Relaxed structures from a DFT study of W(NtBu)2(NMe2)2 adsorbed on amorphous InGaZnO4 with 6.9 OH per nm²

They can include metastable forms and reference structures, such as a clean host or a free molecule. Learned potentials proposed many of the starting structures, and made any amorphous part.

A slab (C12Ga24H58In24N4O110WZn24), relaxed in r2SCAN+rVV10 with the first 98 atoms held:
257
Lattice="15.4868 0 0 -0.1021 15.0352 0 0 0 36" pbc="T T F"
H 13.029 4.179 5.038
H 4.184 5.554 5
H 5.234 11.696 5.038
H 11.877 13.072 5
O 13.683 4.069 5.732
H 7.177 4.803 5.737
O 5.889 11.587 5.732
H 14.87 12.321 5.737
O 4.207 5.426 5.95
O 11.899 12.943 5.95
O 13.053 0.759 6.05
O 5.259 8.277 6.05
H 0.749 6.621 6.134
H 8.441 14.139 6.134
O 7.815 4.482 6.381
O 0.02 12 6.381
H 9.416 5.014 6.561
H 1.622 12.531 6.561
Zn 7.619 2.545 6.902
Zn 15.311 10.063 6.902
O 5.814 2.281 7.016
Zn 14.177 5.475 7.03
O 0.263 6.619 6.963
O 13.507 9.799 7.016
Zn 6.383 12.993 7.03
O 7.955 14.137 6.963
In 13.474 2.422 7.124
Zn 4.81 3.884 7.088
Ga 4.793 6.894 7.071
In 5.679 9.94 7.124
Zn 12.502 11.401 7.088
Ga 12.486 14.412 7.071
O 10.194 4.968 7.162
O 2.399 12.485 7.162
O 9.234 1.816 7.442
O 1.44 9.334 7.442
O 5.685 5.521 8.051
O 12.799 6.346 8.114
O 13.377 13.039 8.051
O 5.005 13.863 8.114
O 3.44 1.095 8.243
Ga 9.948 3.357 8.173
Zn 7.566 5.383 8.236
O 11.132 8.613 8.243
Ga 2.154 10.875 8.173
Zn 15.258 12.901 8.236
O 14.334 3.949 8.269
O 6.54 11.467 8.269
O 11.721 3.012 8.376
O 3.424 4.023 8.447
H 2.582 4.517 8.396
In 10.544 6.698 8.402
O 3.55 7.158 8.45
O 3.927 10.53 8.376
O 11.116 11.54 8.447
H 10.275 12.035 8.396
In 2.75 14.216 8.402
O 11.243 14.675 8.45
In 5.529 0.868 8.578
In 1.426 7.387 8.645
In 13.221 8.385 8.578
In 9.118 14.905 8.645
O 13.867 1.059 8.787
O 6.073 8.577 8.787
O 8.496 6.919 8.881
O 0.701 14.437 8.881
O 8.463 3.826 9.243
O 0.668 11.343 9.243
O 7.379 0.467 9.582
In 12.734 4.636 9.6
O 1.461 5.46 9.619
O 15.071 7.985 9.582
In 4.939 12.153 9.6
O 9.153 12.978 9.619
Ga 15.463 0.855 9.681
O 1.015 2.371 9.734
Zn 0.083 4.048 9.749
Ga 7.668 8.373 9.681
O 8.707 9.889 9.734
Zn 7.775 11.566 9.749
In 12.019 1.399 9.783
In 4.501 5.53 9.838
In 4.225 8.917 9.783
In 12.194 13.047 9.838
In 3.087 2.375 9.89
In 10.779 9.893 9.89
O 10.985 5.633 10.12
O 3.19 13.151 10.12
O 5.166 2.21 10.183
O 12.858 9.728 10.183
O 9.916 1.225 10.385
Zn 8.12 2.108 10.381
O 2.121 8.743 10.385
Zn 0.326 9.626 10.381
Zn 7.973 4.783 10.968
O 14.294 5.046 10.964
Zn 0.179 12.3 10.968
O 6.499 12.564 10.964
O 6.314 5.733 10.877
O 14.002 13.258 10.88
O 12.472 3.001 10.972
O 4.691 10.521 10.972
O 2.755 0.633 11.132
O 10.432 8.137 11.107
O 3.537 4.281 11.211
O 11.235 11.8 11.205
Zn 14.95 6.875 11.293
Zn 7.147 14.381 11.273
Ga 1.91 5.076 11.435
O 4.293 7.417 11.434
Ga 9.609 12.59 11.43
O 15.106 0.839 11.527
O 7.304 8.372 11.521
O 11.975 14.939 11.475
O 7.45 2.977 11.899
Ga 10.597 6.36 11.863
O 15.134 10.502 11.9
Ga 2.821 13.884 11.878
Ga 10.349 0.498 12.053
Ga 6.086 7.105 12.082
Ga 2.57 8.001 12.089
Ga 13.78 14.618 12.097
O 0.908 3.707 12.187
O 1.342 6.643 12.214
O 8.621 11.223 12.194
O 9.045 14.16 12.209
In 5.433 2.293 12.285
O 9.219 5.135 12.322
In 13.103 9.84 12.28
O 1.421 12.677 12.322
In 9.154 9.131 12.44
In 1.458 1.619 12.459
In 13.255 3.883 12.603
In 5.452 11.401 12.61
O 6.328 0.359 12.681
O 13.952 7.884 12.659
O 12.034 5.622 12.887
O 4.283 13.181 12.903
Zn 1.128 10.874 13.144
O 10.147 1.873 13.223
Zn 8.911 3.343 13.163
O 2.412 9.464 13.178
O 9.779 7.334 13.447
O 3.523 2.235 13.535
O 11.194 9.773 13.506
O 1.981 14.855 13.465
O 5.533 3.799 13.85
Ga 13.346 6.572 13.761
O 6.666 6.94 13.824
O 13.152 11.407 13.795
Ga 5.655 14.07 13.8
O 14.273 14.451 13.864
O 13.01 2.342 14.022
Ga 0.566 4.098 13.99
O 14.465 5.042 14.013
Ga 8.317 11.618 13.998
O 6.692 12.493 14.005
O 5.251 9.888 14.066
H 8.366 0.107 14.228
Zn 8.502 6.074 14.193
Zn 0.671 13.633 14.203
H 6.39 3.915 14.315
H 14.001 11.548 14.261
O 0.637 2.279 14.419
O 3.708 7.389 14.417
O 8.384 9.797 14.444
O 2.18 4.716 14.55
O 9.936 12.326 14.53
Ga 11.353 1.826 14.633
Ga 3.617 9.229 14.564
Zn 14.511 1.348 14.737
O 8.123 4.216 14.747
Zn 6.756 8.862 14.729
Ga 11.514 11.236 14.747
O 0.317 11.757 14.711
Ga 3.86 3.7 14.757
O 11.302 15.028 14.885
In 2.929 0.751 15.086
In 10.531 8.304 15.087
O 8.263 14.765 15.117
Zn 5.434 6.441 15.219
O 12.504 7.295 15.276
Zn 13 14.073 15.308
O 4.79 14.811 15.296
Ga 9.892 13.978 15.449
H 8.614 3.931 15.531
Ga 2.719 6.225 15.48
H 0.683 11.473 15.556
H 5.496 0.307 15.83
H 13.088 7.814 15.842
O 10.628 2.862 15.933
O 4.238 5.179 15.939
O 9.172 6.99 16.008
O 1.412 14.545 16.027
O 2.839 9.802 16.104
O 11.219 9.939 16.148
O 12.116 12.57 16.054
O 3.672 2.395 16.186
H 11.21 3.588 16.174
O 6.329 7.831 16.338
O 14.139 0.359 16.38
O 1.5 6.994 16.532
H 8.445 7.346 16.537
H 0.693 14.946 16.536
H 14.11 10.381 16.601
H 3.344 10.48 16.56
H 1.734 7.924 16.657
H 8.912 11.629 16.945
H 3.357 2.745 17.024
H 5.815 8.228 17.046
H 15.114 12.789 16.953
H 7.781 13.009 17.018
H 13.648 0.766 17.101
H 11.039 10.236 17.076
N 9.836 13.502 17.332
C 8.691 12.571 17.449
H 8.646 0.12 17.69
C 14.001 10.423 17.701
H 10.368 0.434 17.985
H 13.201 9.739 17.981
C 14.868 12.611 18.012
H 14.944 10.065 18.134
W 11.867 12.525 18.051
C 9.474 14.726 18.079
N 13.708 11.761 18.166
H 9.7 8.766 18.45
H 0.265 12.151 18.475
H 8.499 12.348 18.502
H 14.695 13.587 18.462
N 11.003 11.107 18.718
H 8.518 10.015 18.876
H 12.694 1.485 19.032
N 12.168 13.877 19.144
H 9.342 14.49 19.137
H 14.269 0.668 19.204
C 9.34 9.409 19.258
H 11.936 8.698 19.556
C 13.347 0.941 19.721
C 10.476 10.293 19.79
H 8.955 8.764 20.051
C 12.528 14.726 20.247
C 11.607 9.402 20.323
H 10.748 0.77 20.435
H 13.605 1.614 20.542
H 12.46 10.014 20.619
H 9.183 11.86 20.561
H 14.346 13.597 20.646
C 9.966 11.19 20.921
C 11.385 0.119 21.033
H 11.262 8.828 21.186
C 13.462 13.942 21.181
H 10.785 11.8 21.306
H 10.705 14.28 21.335
H 12.945 13.066 21.577
H 9.56 10.589 21.738
H 11.684 0.665 21.93
H 13.778 14.571 22.016

A slab (C12Ga24H58In24N4O110WZn24), relaxed in r2SCAN+rVV10 with the first 98 atoms held:
257
Lattice="15.4868 0 0 -0.1021 15.0352 0 0 0 36" pbc="T T F"
H 13.029 4.179 5.038
H 4.184 5.554 5
H 5.234 11.696 5.038
H 11.877 13.072 5
O 13.683 4.069 5.732
H 7.177 4.803 5.737
O 5.889 11.587 5.732
H 14.87 12.321 5.737
O 4.207 5.426 5.95
O 11.899 12.943 5.95
O 13.053 0.759 6.05
O 5.259 8.277 6.05
H 0.749 6.621 6.134
H 8.441 14.139 6.134
O 7.815 4.482 6.381
O 0.02 12 6.381
H 9.416 5.014 6.561
H 1.622 12.531 6.561
Zn 7.619 2.545 6.902
Zn 15.311 10.063 6.902
O 5.814 2.281 7.016
Zn 14.177 5.475 7.03
O 0.263 6.619 6.963
O 13.507 9.799 7.016
Zn 6.383 12.993 7.03
O 7.955 14.137 6.963
In 13.474 2.422 7.124
Zn 4.81 3.884 7.088
Ga 4.793 6.894 7.071
In 5.679 9.94 7.124
Zn 12.502 11.401 7.088
Ga 12.486 14.412 7.071
O 10.194 4.968 7.162
O 2.399 12.485 7.162
O 9.234 1.816 7.442
O 1.44 9.334 7.442
O 5.685 5.521 8.051
O 12.799 6.346 8.114
O 13.377 13.039 8.051
O 5.005 13.863 8.114
O 3.44 1.095 8.243
Ga 9.948 3.357 8.173
Zn 7.566 5.383 8.236
O 11.132 8.613 8.243
Ga 2.154 10.875 8.173
Zn 15.258 12.901 8.236
O 14.334 3.949 8.269
O 6.54 11.467 8.269
O 11.721 3.012 8.376
O 3.424 4.023 8.447
H 2.582 4.517 8.396
In 10.544 6.698 8.402
O 3.55 7.158 8.45
O 3.927 10.53 8.376
O 11.116 11.54 8.447
H 10.275 12.035 8.396
In 2.75 14.216 8.402
O 11.243 14.675 8.45
In 5.529 0.868 8.578
In 1.426 7.387 8.645
In 13.221 8.385 8.578
In 9.118 14.905 8.645
O 13.867 1.059 8.787
O 6.073 8.577 8.787
O 8.496 6.919 8.881
O 0.701 14.437 8.881
O 8.463 3.826 9.243
O 0.668 11.343 9.243
O 7.379 0.467 9.582
In 12.734 4.636 9.6
O 1.461 5.46 9.619
O 15.071 7.985 9.582
In 4.939 12.153 9.6
O 9.153 12.978 9.619
Ga 15.463 0.855 9.681
O 1.015 2.371 9.734
Zn 0.083 4.048 9.749
Ga 7.668 8.373 9.681
O 8.707 9.889 9.734
Zn 7.775 11.566 9.749
In 12.019 1.399 9.783
In 4.501 5.53 9.838
In 4.225 8.917 9.783
In 12.194 13.047 9.838
In 3.087 2.375 9.89
In 10.779 9.893 9.89
O 10.985 5.633 10.12
O 3.19 13.151 10.12
O 5.166 2.21 10.183
O 12.858 9.728 10.183
O 9.916 1.225 10.385
Zn 8.12 2.108 10.381
O 2.121 8.743 10.385
Zn 0.326 9.626 10.381
Zn 7.973 4.783 10.968
O 14.294 5.046 10.964
Zn 0.179 12.3 10.968
O 6.499 12.564 10.964
O 6.314 5.733 10.877
O 14.002 13.258 10.879
O 12.472 3.001 10.972
O 4.691 10.521 10.972
O 2.755 0.633 11.132
O 10.431 8.137 11.107
O 3.537 4.282 11.211
O 11.235 11.8 11.205
Zn 14.95 6.875 11.294
Zn 7.147 14.381 11.274
Ga 1.91 5.076 11.435
O 4.292 7.417 11.434
Ga 9.609 12.59 11.43
O 15.106 0.839 11.527
O 7.304 8.372 11.521
O 11.975 14.939 11.475
O 7.45 2.977 11.899
Ga 10.597 6.36 11.863
O 15.134 10.502 11.9
Ga 2.821 13.884 11.878
Ga 10.35 0.499 12.053
Ga 6.086 7.105 12.082
Ga 2.569 8.001 12.089
Ga 13.78 14.619 12.097
O 0.908 3.707 12.187
O 1.342 6.643 12.214
O 8.622 11.223 12.195
O 9.045 14.159 12.21
In 5.433 2.293 12.285
O 9.219 5.136 12.322
In 13.103 9.841 12.28
O 1.421 12.677 12.322
In 9.154 9.132 12.44
In 1.457 1.619 12.458
In 13.255 3.883 12.602
In 5.451 11.401 12.61
O 6.329 0.359 12.681
O 13.952 7.884 12.659
O 12.034 5.623 12.887
O 4.282 13.182 12.903
Zn 1.127 10.875 13.144
O 10.148 1.875 13.222
Zn 8.911 3.344 13.163
O 2.411 9.465 13.178
O 9.78 7.334 13.448
O 3.522 2.235 13.534
O 11.193 9.774 13.505
O 1.981 14.855 13.465
Ga 13.345 6.573 13.762
O 6.666 6.939 13.824
O 13.151 11.408 13.795
Ga 5.654 14.07 13.801
O 5.532 3.799 13.85
O 14.274 14.452 13.864
O 13.01 2.342 14.021
Ga 0.566 4.098 13.99
O 14.464 5.042 14.013
Ga 8.316 11.617 13.999
O 6.691 12.493 14.006
O 5.25 9.889 14.066
H 8.366 0.104 14.228
Zn 8.502 6.074 14.193
Zn 0.671 13.634 14.204
H 6.39 3.916 14.315
H 14.001 11.548 14.261
O 0.637 2.279 14.419
O 3.707 7.39 14.416
O 8.384 9.796 14.444
O 2.18 4.716 14.549
O 9.934 12.324 14.536
Ga 11.354 1.825 14.631
Ga 3.616 9.229 14.564
Zn 14.511 1.349 14.736
O 8.123 4.216 14.747
Zn 6.755 8.862 14.728
Ga 11.514 11.236 14.749
O 0.316 11.758 14.712
Ga 3.86 3.701 14.757
O 11.301 15.027 14.88
In 2.929 0.752 15.085
In 10.531 8.305 15.088
O 8.264 14.764 15.117
Zn 5.433 6.442 15.218
O 12.505 7.297 15.277
Zn 13 14.073 15.307
O 4.79 14.811 15.296
Ga 9.893 13.977 15.45
H 8.612 3.932 15.532
Ga 2.718 6.225 15.48
H 0.684 11.474 15.556
H 5.494 0.307 15.831
H 13.089 7.82 15.839
O 10.632 2.858 15.936
O 4.237 5.179 15.938
O 9.171 6.99 16.008
O 1.411 14.547 16.027
O 2.836 9.802 16.104
O 11.222 9.938 16.149
O 12.116 12.572 16.055
O 3.671 2.396 16.186
H 11.213 3.586 16.175
O 6.327 7.832 16.338
O 14.136 0.361 16.38
O 1.499 6.994 16.532
H 8.444 7.346 16.538
H 0.693 14.948 16.536
H 14.117 10.405 16.585
H 3.342 10.478 16.562
H 1.733 7.925 16.656
H 3.356 2.746 17.023
H 5.812 8.23 17.044
H 8.903 11.647 16.969
H 15.127 12.806 16.965
H 7.783 13.037 17.042
H 13.643 0.77 17.098
H 11.042 10.239 17.075
N 9.844 13.516 17.336
C 8.693 12.594 17.469
H 8.668 0.147 17.682
C 14.012 10.436 17.685
H 10.391 0.451 17.973
H 13.217 9.746 17.962
C 14.873 12.624 18.022
H 14.959 10.079 18.112
W 11.871 12.529 18.053
C 9.493 14.749 18.074
N 13.714 11.769 18.164
H 9.632 8.814 18.425
H 0.268 12.163 18.488
H 8.508 12.379 18.525
H 14.695 13.597 18.474
N 11.006 11.107 18.711
H 8.491 10.077 18.92
H 12.676 1.485 19.04
H 9.359 14.523 19.134
H 14.258 0.682 19.207
N 12.17 13.873 19.154
C 9.311 9.443 19.26
H 11.892 8.66 19.478
C 13.335 0.947 19.727
C 10.482 10.288 19.78
H 8.936 8.786 20.048
C 11.601 9.357 20.267
C 12.529 14.725 20.256
H 10.743 0.756 20.456
H 13.591 1.622 20.547
H 12.478 9.939 20.554
H 9.25 11.873 20.608
H 14.36 13.613 20.648
C 10.022 11.176 20.939
C 11.386 0.107 21.049
H 11.262 8.774 21.127
C 13.473 13.949 21.186
H 10.865 11.756 21.317
H 10.714 14.262 21.349
H 12.967 13.068 21.582
H 9.616 10.57 21.753
H 11.686 0.651 21.947
H 13.786 14.58 22.021

A slab (C12Ga24H58In24N4O110WZn24), relaxed in r2SCAN+rVV10 with the first 98 atoms held:
257
Lattice="15.4868 0 0 -0.1021 15.0352 0 0 0 36" pbc="T T F"
H 13.029 4.179 5.038
H 4.184 5.554 5
H 5.234 11.696 5.038
H 11.877 13.072 5
O 13.683 4.069 5.732
H 7.177 4.803 5.737
O 5.889 11.587 5.732
H 14.87 12.321 5.737
O 4.207 5.426 5.95
O 11.899 12.943 5.95
O 13.053 0.759 6.05
O 5.259 8.277 6.05
H 0.749 6.621 6.134
H 8.441 14.139 6.134
O 7.815 4.482 6.381
O 0.02 12 6.381
H 9.416 5.014 6.561
H 1.622 12.531 6.561
Zn 7.619 2.545 6.902
Zn 15.311 10.063 6.902
O 5.814 2.281 7.016
Zn 14.177 5.475 7.03
O 0.263 6.619 6.963
O 13.507 9.799 7.016
Zn 6.383 12.993 7.03
O 7.955 14.137 6.963
In 13.474 2.422 7.124
Zn 4.81 3.884 7.088
Ga 4.793 6.894 7.071
In 5.679 9.94 7.124
Zn 12.502 11.401 7.088
Ga 12.486 14.412 7.071
O 10.194 4.968 7.162
O 2.399 12.485 7.162
O 9.234 1.816 7.442
O 1.44 9.334 7.442
O 5.685 5.521 8.051
O 12.799 6.346 8.114
O 13.377 13.039 8.051
O 5.005 13.863 8.114
O 3.44 1.095 8.243
Ga 9.948 3.357 8.173
Zn 7.566 5.383 8.236
O 11.132 8.613 8.243
Ga 2.154 10.875 8.173
Zn 15.258 12.901 8.236
O 14.334 3.949 8.269
O 6.54 11.467 8.269
O 11.721 3.012 8.376
O 3.424 4.023 8.447
H 2.582 4.517 8.396
In 10.544 6.698 8.402
O 3.55 7.158 8.45
O 3.927 10.53 8.376
O 11.116 11.54 8.447
H 10.275 12.035 8.396
In 2.75 14.216 8.402
O 11.243 14.675 8.45
In 5.529 0.868 8.578
In 1.426 7.387 8.645
In 13.221 8.385 8.578
In 9.118 14.905 8.645
O 13.867 1.059 8.787
O 6.073 8.577 8.787
O 8.496 6.919 8.881
O 0.701 14.437 8.881
O 8.463 3.826 9.243
O 0.668 11.343 9.243
O 7.379 0.467 9.582
In 12.734 4.636 9.6
O 1.461 5.46 9.619
O 15.071 7.985 9.582
In 4.939 12.153 9.6
O 9.153 12.978 9.619
Ga 15.463 0.855 9.681
O 1.015 2.371 9.734
Zn 0.083 4.048 9.749
Ga 7.668 8.373 9.681
O 8.707 9.889 9.734
Zn 7.775 11.566 9.749
In 12.019 1.399 9.783
In 4.501 5.53 9.838
In 4.225 8.917 9.783
In 12.194 13.047 9.838
In 3.087 2.375 9.89
In 10.779 9.893 9.89
O 10.985 5.633 10.12
O 3.19 13.151 10.12
O 5.166 2.21 10.183
O 12.858 9.728 10.183
O 9.916 1.225 10.385
Zn 8.12 2.108 10.381
O 2.121 8.743 10.385
Zn 0.326 9.626 10.381
Zn 7.973 4.783 10.968
O 14.294 5.046 10.964
Zn 0.179 12.3 10.968
O 6.499 12.564 10.964
O 6.347 5.743 10.763
O 14.015 13.279 10.852
O 12.44 3.02 10.98
O 4.738 10.508 10.997
O 2.718 0.632 11.093
O 3.546 4.29 11.225
O 11.27 11.781 11.201
Zn 14.977 6.884 11.277
Zn 7.153 14.375 11.284
Ga 1.915 5.088 11.437
O 4.305 7.405 11.394
O 10.425 8.166 11.362
Ga 9.649 12.593 11.405
O 11.978 14.937 11.443
O 15.075 0.875 11.517
O 7.358 8.33 11.54
Ga 10.665 6.369 11.812
Ga 2.77 13.914 11.848
O 7.468 3.034 11.892
O 15.098 10.519 11.877
Ga 6.099 7.079 12.012
Ga 10.36 0.486 12.086
Ga 13.777 14.62 12.08
O 0.884 3.711 12.154
O 1.34 6.659 12.201
Ga 2.606 8.007 12.154
O 8.678 11.228 12.154
O 9.052 14.143 12.22
In 5.421 2.34 12.277
O 9.225 5.282 12.314
In 13.074 9.876 12.276
O 1.376 12.73 12.334
In 1.438 1.642 12.414
O 6.281 0.419 12.608
In 13.242 3.904 12.597
O 13.949 7.912 12.616
In 9.076 9.104 12.706
In 5.371 11.458 12.659
O 12.024 5.677 12.922
O 4.204 13.23 12.87
Zn 8.924 3.373 13.14
O 2.368 9.583 13.092
Zn 1.045 10.923 13.148
O 10.204 1.968 13.152
O 3.469 2.323 13.489
O 1.97 14.913 13.452
O 11.214 9.775 13.64
O 6.569 6.523 13.658
Ga 13.418 6.59 13.734
O 13.155 11.572 13.663
Ga 5.499 14.205 13.731
O 14.333 14.502 13.833
Ga 8.238 11.837 13.855
Ga 0.561 4.094 13.96
O 14.475 5.041 13.976
Zn 8.412 6.058 14
O 6.644 12.729 13.955
O 13.032 2.432 14.085
O 5.604 3.524 14.051
O 9.603 7.509 14.056
H 14.009 11.601 14.147
O 3.531 7.521 14.174
Zn 0.701 13.661 14.204
O 7.871 10.068 14.312
O 0.661 2.287 14.433
H 6.423 3.936 14.377
O 4.953 10.303 14.365
O 2.159 4.757 14.463
O 9.876 12.274 14.538
O 11.382 14.978 14.473
Ga 11.388 1.78 14.558
Ga 3.42 9.354 14.591
Zn 14.52 1.362 14.718
Ga 3.854 3.77 14.731
O 0.253 11.806 14.722
O 8.295 4.245 14.773
Ga 11.623 11.283 14.761
Zn 5.324 6.686 15.025
In 2.793 0.899 15.076
Zn 13.104 14.01 15.233
O 4.69 14.974 15.239
Ga 2.647 6.311 15.326
O 12.801 7.253 15.357
In 10.919 8.386 15.39
H 8.72 9.861 15.409
H 8.85 3.94 15.504
H 0.622 11.475 15.549
Ga 10.388 13.777 15.492
Zn 6.392 9.807 15.566
H 5.378 0.535 15.722
O 4.201 5.334 15.781
H 13.449 7.822 15.791
O 10.562 2.499 16.021
O 11.907 12.761 15.975
O 1.36 14.601 16.017
O 2.416 9.737 16.067
O 12.202 10.015 16.105
O 3.558 2.52 16.196
O 5.654 8.133 16.238
O 9.35 9.632 16.204
O 14.118 0.356 16.355
O 1.387 7.038 16.355
H 1.579 7.987 16.444
H 0.619 14.949 16.531
H 9.446 0.441 16.631
H 11.172 2.992 16.577
H 9.024 6.135 16.605
O 9.158 14.532 16.551
H 8.641 11.794 16.692
H 10.718 5.611 16.753
H 2.953 10.072 16.791
H 7.015 12.498 16.811
H 3.132 2.903 16.967
H 6.217 7.863 16.989
H 12.052 10.414 16.969
H 13.611 0.752 17.067
C 9.913 6.184 17.236
C 7.728 11.813 17.282
N 10.327 7.58 17.436
N 7.159 10.453 17.394
H 5.959 5.566 17.68
H 12.263 6.932 18
W 8.658 8.984 17.953
H 5.327 11.34 17.964
H 7.546 4.987 18.223
H 9.674 5.697 18.189
H 5.458 9.602 18.316
C 6.001 10.542 18.303
H 7.98 12.215 18.27
C 11.456 7.572 18.377
N 7.505 7.696 18.402
H 11.847 8.581 18.513
C 6.605 5.428 18.551
H 4.835 7.487 18.843
H 6.112 4.718 19.219
C 6.839 6.756 19.284
H 6.313 10.785 19.326
H 11.148 7.189 19.357
N 9.362 9.751 19.355
H 10.397 12.196 19.442
H 11.716 11.029 19.613
C 5.481 7.328 19.71
C 10.862 11.481 20.122
H 8.688 6.153 20.25
H 5.609 8.273 20.239
H 4.983 6.621 20.376
C 7.704 6.537 20.528
C 9.857 10.4 20.538
H 8.191 11.788 20.641
H 11.4 8.93 20.96
H 11.234 12.018 20.998
H 7.843 7.482 21.055
H 7.231 5.822 21.205
C 8.671 11.038 21.271
C 10.534 9.373 21.452
H 7.933 10.277 21.529
H 9.838 8.576 21.715
H 9.012 11.522 22.188
H 10.872 9.86 22.369
